Relaxed surfaces of Fe5B2Al (I4/mcm)

Miller indices refer to the conventional cell with roughly a = 5.6 Å, c = 10.7 Å. A slab's termination, or an adsorbate's site, needn't be the most stable one. Unless it was free, the lattice is the bulk crystal's, which may come from another functional.

A (001) slab (8 Al, 16 B and 40 Fe atoms, net moment 90.7 μB), relaxed in r2SCAN:
64
Lattice="7.9292 0 0 0 7.9292 0 0 0 24.5169" pbc="T T F"
Al 0 0 7.013
Al 3.965 0 7.013
Fe 1.982 0.565 8.318
Fe 4.534 2.022 8.333
Fe 7.359 2.022 8.333
Fe 1.982 3.355 8.333
Fe 5.947 4.574 8.333
Fe 0.57 5.908 8.333
Fe 3.395 5.908 8.333
Fe 5.947 7.365 8.318
B 5.947 1.069 9.596
B 1.055 1.975 9.636
B 2.91 1.975 9.636
B 5.947 2.932 9.648
B 1.982 4.997 9.648
B 5.02 5.954 9.636
B 6.874 5.954 9.636
B 1.982 6.86 9.596
Fe 0 0 9.686
Fe 3.965 0 9.686
Fe 0 3.965 9.665
Fe 3.965 3.965 9.665
Fe 1.982 0.653 11.063
Fe 4.648 1.982 11.079
Fe 7.246 1.982 11.079
Fe 1.982 3.26 11.089
Fe 5.947 4.669 11.089
Fe 0.684 5.947 11.079
Fe 3.281 5.947 11.079
Fe 5.947 7.276 11.063
Al 0 0 12.266
Al 3.965 0 12.266
Al 0 3.965 12.251
Al 3.965 3.965 12.251
Fe 5.947 0.704 13.428
Fe 0.684 1.982 13.438
Fe 3.281 1.982 13.438
Fe 4.648 5.947 13.438
Fe 7.246 5.947 13.438
Fe 1.982 7.225 13.428
Fe 5.947 3.311 13.454
Fe 1.982 4.618 13.454
Fe 0 3.965 14.831
Fe 3.965 3.965 14.831
Fe 0 0 14.852
Fe 3.965 0 14.852
B 1.982 1.032 14.869
B 5.02 1.99 14.88
B 6.874 1.99 14.88
B 1.982 2.896 14.921
B 5.947 5.034 14.921
B 1.055 5.94 14.88
B 2.91 5.94 14.88
B 5.947 6.897 14.869
Fe 5.947 0.609 16.184
Fe 0.57 1.943 16.184
Fe 3.395 1.943 16.184
Fe 5.947 3.4 16.199
Fe 1.982 4.529 16.199
Fe 4.534 5.986 16.184
Fe 7.359 5.986 16.184
Fe 1.982 7.32 16.184
Al 0 3.965 17.504
Al 3.965 3.965 17.504

A (001) slab (4 Al, 8 B and 20 Fe atoms, net moment 46.2 μB), relaxed in r2SCAN with the first 16 atoms held:
32
Lattice="5.6068 0 0 0 5.6068 0 0 0 23.3214" pbc="T T F"
Fe 0 0 9.664
B 2.127 0.676 9.664
B 4.931 2.127 9.664
Fe 2.803 2.803 9.664
B 0.676 3.479 9.664
B 3.479 4.931 9.664
Fe 3.732 0.928 11.063
Fe 0.928 1.875 11.063
Fe 4.678 3.732 11.063
Fe 1.875 4.678 11.063
Al 0 0 12.258
Al 2.803 2.803 12.258
Fe 1.875 0.928 13.454
Fe 4.678 1.875 13.454
Fe 0.928 3.732 13.454
Fe 3.732 4.678 13.454
Al 0 0 6.958
Al 2.803 2.803 6.958
Fe 3.769 0.965 8.304
Fe 0.965 1.838 8.304
Fe 4.641 3.769 8.304
Fe 1.838 4.641 8.304
Fe 0 0 14.87
B 3.463 0.66 14.9
B 0.66 2.144 14.9
Fe 2.803 2.803 14.87
B 4.947 3.463 14.9
B 2.144 4.947 14.9
Fe 1.813 0.99 16.197
Fe 4.617 1.813 16.197
Fe 0.99 3.793 16.197
Fe 3.793 4.617 16.197

A (114) slab (10 Al, 20 B and 50 Fe atoms, net moment 116.5 μB), relaxed in r2SCAN:
80
Lattice="7.9292 0 0 3.9646 9.4759 0 0 0 24.994" pbc="T T F"
Fe 3.831 2.136 7.467
Fe 6 8.135 7.492
B 2.247 0.716 7.771
Al 8.041 4.537 7.943
Al 3.702 4.661 7.894
Fe 0.206 0.172 8.202
Fe 5.818 3.399 8.18
Fe 8.643 7.004 8.193
Fe 3.514 7.164 8.166
Fe 8.02 9.296 8.215
B 7.595 2.373 8.281
Fe 1.722 2.523 8.629
B 10.024 8.611 8.596
Fe 5.928 5.862 8.797
Fe 6.004 1.172 8.994
B 6.95 7.724 9.292
B 5.039 7.784 9.302
Fe 9.87 4.945 9.553
B 9.967 7.044 9.738
Fe 2.009 0.041 10.002
Al 3.866 1.534 10.044
Fe 4.517 3.817 10.23
Fe 7.29 3.754 10.238
Al 8.019 1.48 10.29
Fe 7.922 6.141 10.353
Fe 3.963 6.165 10.351
Fe 11.258 8.638 10.429
Fe 8.673 8.649 10.452
B 5.926 5.257 10.913
Fe 1.998 2.639 11.125
Fe 5.951 7.389 11.181
B 2.902 4.516 11.426
B 8.961 4.5 11.442
Fe 5.906 1.445 11.604
B 5.922 3.69 11.855
Fe 9.909 6.379 11.88
Fe 3.334 0.443 12.328
Fe 0.67 0.424 12.395
Fe 3.965 2.841 12.497
Fe 7.929 2.841 12.497
Al 3.958 7.575 12.502
Al 7.936 7.583 12.492
Fe 7.259 5.258 12.599
Fe 4.595 5.238 12.666
B 2.008 1.992 13.139
Fe 9.914 8.779 13.114
Fe 2.023 4.237 13.39
B 5.027 1.166 13.567
B 6.897 1.182 13.552
Fe 5.942 7.769 13.813
Fe 5.931 3.043 13.869
B 2.003 0.424 14.081
Fe 3.22 6.509 14.542
Fe 8.565 6.52 14.565
Fe 3.971 9.016 14.641
Fe 7.93 8.993 14.643
Al 7.84 4.202 14.704
Fe 3.412 1.864 14.764
Fe 8.569 1.928 14.756
Al 4.063 4.148 14.95
Fe 5.92 5.641 14.992
B 9.856 8.114 15.256
Fe 5.988 0.737 15.441
B 4.944 7.433 15.702
B 6.854 7.373 15.692
Fe 1.925 4.51 16
Fe 5.966 9.296 16.197
Fe 6.207 3.159 16.365
B 9.799 6.547 16.398
B 8.263 3.309 16.713
Fe 2.111 2.282 16.814
Fe 7.723 5.51 16.792
Fe 3.874 5.861 16.779
Fe 8.38 7.993 16.828
Fe 11.18 8.153 16.801
Al 4.228 1.021 17.1
Al 7.817 1.144 17.051
B 5.682 4.966 17.223
Fe 4.098 3.546 17.527
Fe 5.894 7.022 17.502

A (112) slab (8 Al, 16 B and 40 Fe atoms, net moment 92.4 μB), relaxed in r2SCAN with the first 25 atoms held:
64
Lattice="6.5298 0 0 0 7.9292 0 0 0 26.4235" pbc="T T F"
Fe 1.808 4.634 10.946
Fe 1.808 7.26 10.946
B 3.499 5.947 11.036
Fe 4.828 1.982 11.601
Al 6.184 0 11.795
B 2.919 1.026 11.795
B 2.919 2.938 11.795
Al 6.184 3.965 11.795
Fe 1.011 1.982 11.989
Fe 4.03 4.634 12.645
B 2.339 5.947 12.555
Fe 4.03 7.26 12.645
Fe 0.198 5.947 13.053
Fe 1.716 0 13.37
Fe 1.716 3.965 13.37
Fe 3.233 1.982 13.688
Fe 5.93 0.669 14.096
Fe 5.93 3.295 14.096
B 1.092 1.982 14.186
Fe 2.42 5.947 14.752
Al 3.777 0 14.945
Al 3.777 3.965 14.945
B 0.512 4.991 14.945
B 0.512 6.903 14.945
Fe 5.133 5.947 15.139
Fe 6.485 3.99 7.213
Fe 6.485 7.904 7.213
Fe 1.423 1.982 7.644
B 5.917 1.982 7.717
Fe 4.317 0.699 7.988
Fe 4.317 3.265 7.988
Al 2.142 4.167 8.302
Al 2.142 7.726 8.302
B 5.265 5.05 8.591
B 5.265 6.844 8.591
Fe 0.639 5.947 8.84
Fe 3.474 5.947 9.039
Fe 0.022 0.663 9.503
B 4.822 1.982 9.507
Fe 0.022 3.302 9.503
Fe 2.525 1.982 9.827
Fe 4.134 0.023 10.262
Fe 4.134 3.942 10.262
Fe 5.608 5.947 10.608
B 6.518 1.982 15.657
Fe 1.608 0.623 15.858
Fe 1.608 3.342 15.858
Fe 4.423 1.982 16.047
Fe 5.841 3.993 16.491
Fe 5.841 7.901 16.491
Fe 0.927 5.947 16.919
B 5.162 5.947 17.226
Fe 3.443 4.511 17.373
Fe 3.443 7.383 17.373
Fe 2.762 1.982 17.678
Fe 6.477 1.982 17.734
B 4.641 1.11 18.046
B 4.641 2.855 18.046
Al 1.323 0.21 18.459
Al 1.323 3.755 18.459
B 4.154 5.947 18.713
Fe 5.589 4.548 18.779
Fe 5.589 7.346 18.779
Fe 2.146 5.947 18.988

A (213) slab (12 Al, 24 B and 60 Fe atoms, net moment 139.8 μB), relaxed in r2SCAN with the first 35 atoms held:
96
Lattice="6.5298 0 0 2.4071 12.3039 0 0 0 25.836" pbc="T T F"
Fe 0 0 10.645
Fe 2.315 4.665 11.13
Al 4.468 8.068 11.153
B 7.153 5.957 11.38
B 7.733 9.06 11.416
Fe 4.215 0.461 11.519
Fe 1.518 1.835 11.46
Fe 3.112 10.034 11.473
Fe 6.53 3.832 11.661
Fe 2.315 7.204 11.803
Fe 5.825 9.935 11.848
B 5.907 1.707 11.941
Fe 5.012 5.83 11.861
B 7.733 10.908 11.905
Fe 4.215 2.999 12.191
Al 4.468 11.901 12.168
Fe 6.53 7.665 12.676
Fe 6.438 0.026 13.16
Al 2.061 3.429 13.183
B 4.746 1.318 13.41
B 5.326 4.421 13.446
Fe 7.235 5.395 13.503
Fe 4.215 8.126 13.549
Fe 8.048 9.5 13.49
Fe 6.53 11.497 13.691
Fe 6.438 2.565 13.833
Fe 2.605 1.191 13.892
Fe 3.418 5.296 13.878
B 5.326 6.269 13.935
B 5.907 9.372 13.972
Al 2.061 7.262 14.198
Fe 4.215 10.664 14.221
Fe 4.123 3.026 14.706
Fe 6.438 7.691 15.191
Al 8.591 11.094 15.213
Al 6.982 4.997 6.874
Fe 5.007 1.908 7.272
B 3.049 2.872 7.459
B 3.612 6.071 7.512
Fe 2.685 9.634 7.578
Fe 6.191 11.047 7.595
Fe 2.463 0.846 7.655
Fe 4.729 4.266 7.729
Al 6.944 8.776 7.719
Fe 0.833 2.763 7.848
B 3.593 7.76 7.817
Fe 5.531 6.779 7.882
B 4.156 11.073 7.878
Fe 1.719 6.816 7.956
Fe 0.178 0.074 8.155
Fe 2.424 4.585 8.515
Fe 4.777 9.236 8.879
Al 4.515 0.417 9.102
B 3.065 10.616 9.349
B 1.205 1.4 9.405
Fe 6.636 5.06 9.416
Fe 3.106 2.343 9.556
Fe 3.843 6.435 9.567
Fe 2.416 8.482 9.637
Fe 7.354 10.415 9.765
Fe 4.771 11.834 9.796
Fe 5.831 2.274 9.854
B 1.21 3.258 9.885
B 1.747 6.316 9.964
Al 4.475 4.226 10.136
Fe 6.627 7.683 10.092
B 4.768 9.023 15.382
Fe 4.83 0.753 15.505
B 5.32 12.072 15.466
Fe 1.787 3.472 15.579
Fe 5.682 4.93 15.589
Fe 4.114 6.863 15.699
Fe 1.007 0.685 15.801
Fe 2.674 8.879 15.806
Fe 6.434 10.259 15.936
B 2.917 1.622 15.952
B 3.474 4.694 15.99
Al 6.144 2.632 16.256
Fe 1.71 6.017 16.256
Fe 4.113 10.743 16.837
Fe 3.945 2.959 17.208
Fe 4.83 8.517 17.376
Fe 3.29 0.26 17.507
Fe 7.547 8.523 17.54
B 2.346 4.267 17.622
Al 6.128 6.564 17.63
B 2.98 7.537 17.631
Fe 8.341 11.063 17.618
Fe 1.654 2.166 17.713
Fe 3.943 5.614 17.716
Fe 6.809 4.278 17.802
B 2.93 9.261 17.845
B 1.071 0.145 17.898
Fe 5.661 1.132 18.082
Al 6.093 10.324 18.476
Fe 1.784 6.089 18.634

A (102) slab (12 Al, 24 B and 60 Fe atoms, net moment 140.1 μB), relaxed in r2SCAN:
96
Lattice="5.6068 0 0 0 15.2782 0 0 0 24.5784" pbc="T T F"
B 3.582 0.452 7.225
Al 2.647 3.833 7.166
B 2.025 8.092 7.225
Al 2.96 11.472 7.166
Fe 1.669 6.037 7.31
Fe 3.938 13.676 7.31
Fe 4.53 2.291 7.399
Fe 1.076 9.93 7.399
Fe 0.086 0.044 7.585
Fe 5.521 7.683 7.585
Fe 4.596 5.357 7.775
B 3.4 7.168 7.778
Fe 1.011 12.996 7.775
B 2.207 14.807 7.778
Fe 2.138 1.642 8.181
Fe 3.469 9.281 8.181
Fe 0.95 3.967 8.986
B 0.565 6.063 9.015
Fe 4.657 11.606 8.986
B 5.042 13.703 9.015
Fe 3.833 0.222 9.314
Fe 1.773 7.861 9.314
Al 0.068 1.779 9.423
Fe 2.784 5.58 9.406
Al 5.539 9.418 9.423
Fe 2.823 13.219 9.406
Fe 3.703 3.233 9.547
Fe 1.904 10.872 9.547
Fe 4.612 7.224 9.832
Fe 0.995 14.863 9.832
B 4.912 5.069 9.893
B 0.695 12.708 9.893
B 2.131 3.999 10.841
B 3.476 11.638 10.841
Fe 1.884 1.879 10.986
Fe 3.723 9.518 10.986
Fe 0.931 5.831 11.068
Fe 4.675 13.47 11.068
Fe 0.008 3.514 11.311
Fe 5.599 11.153 11.311
Al 2.804 7.322 11.395
Al 2.802 14.961 11.395
Fe 4.701 1.191 11.591
Fe 0.906 8.83 11.591
Fe 3.729 5.123 11.686
Fe 1.878 12.762 11.686
B 3.493 3.018 11.755
B 2.114 10.657 11.755
B 0.689 1.972 12.824
B 4.918 9.611 12.824
Fe 4.681 7.506 12.893
Fe 0.926 15.145 12.893
Fe 1.897 3.799 12.988
Fe 3.709 11.438 12.988
Al 5.606 5.307 13.184
Al 0.001 12.946 13.184
Fe 2.812 1.477 13.268
Fe 2.795 9.116 13.268
Fe 1.872 6.799 13.511
Fe 3.735 14.438 13.511
Fe 4.687 3.112 13.593
Fe 0.92 10.751 13.593
B 4.935 0.992 13.738
B 0.672 8.631 13.738
Fe 3.798 5.406 14.747
B 3.498 7.561 14.685
Fe 1.808 13.045 14.747
B 2.109 15.2 14.685
Fe 0.9 1.757 15.032
Fe 4.707 9.396 15.032
Al 2.871 3.211 15.155
Fe 0.019 7.049 15.172
Al 2.736 10.85 15.155
Fe 5.587 14.688 15.172
Fe 1.03 4.768 15.264
Fe 4.577 12.408 15.264
Fe 3.753 1.024 15.592
B 2.238 6.566 15.563
Fe 1.853 8.663 15.592
B 3.369 14.205 15.563
Fe 4.941 3.348 16.397
Fe 0.665 10.988 16.397
B 5.01 5.462 16.8
Fe 3.815 7.272 16.803
B 0.597 13.101 16.8
Fe 1.792 14.911 16.803
Fe 2.889 4.947 16.993
Fe 2.718 12.586 16.993
Fe 1.727 2.699 17.18
Fe 3.88 10.338 17.18
Fe 1.135 6.592 17.269
Fe 4.472 14.231 17.269
Al 5.45 1.157 17.412
B 0.778 4.538 17.354
Al 0.156 8.796 17.412
B 4.828 12.177 17.354
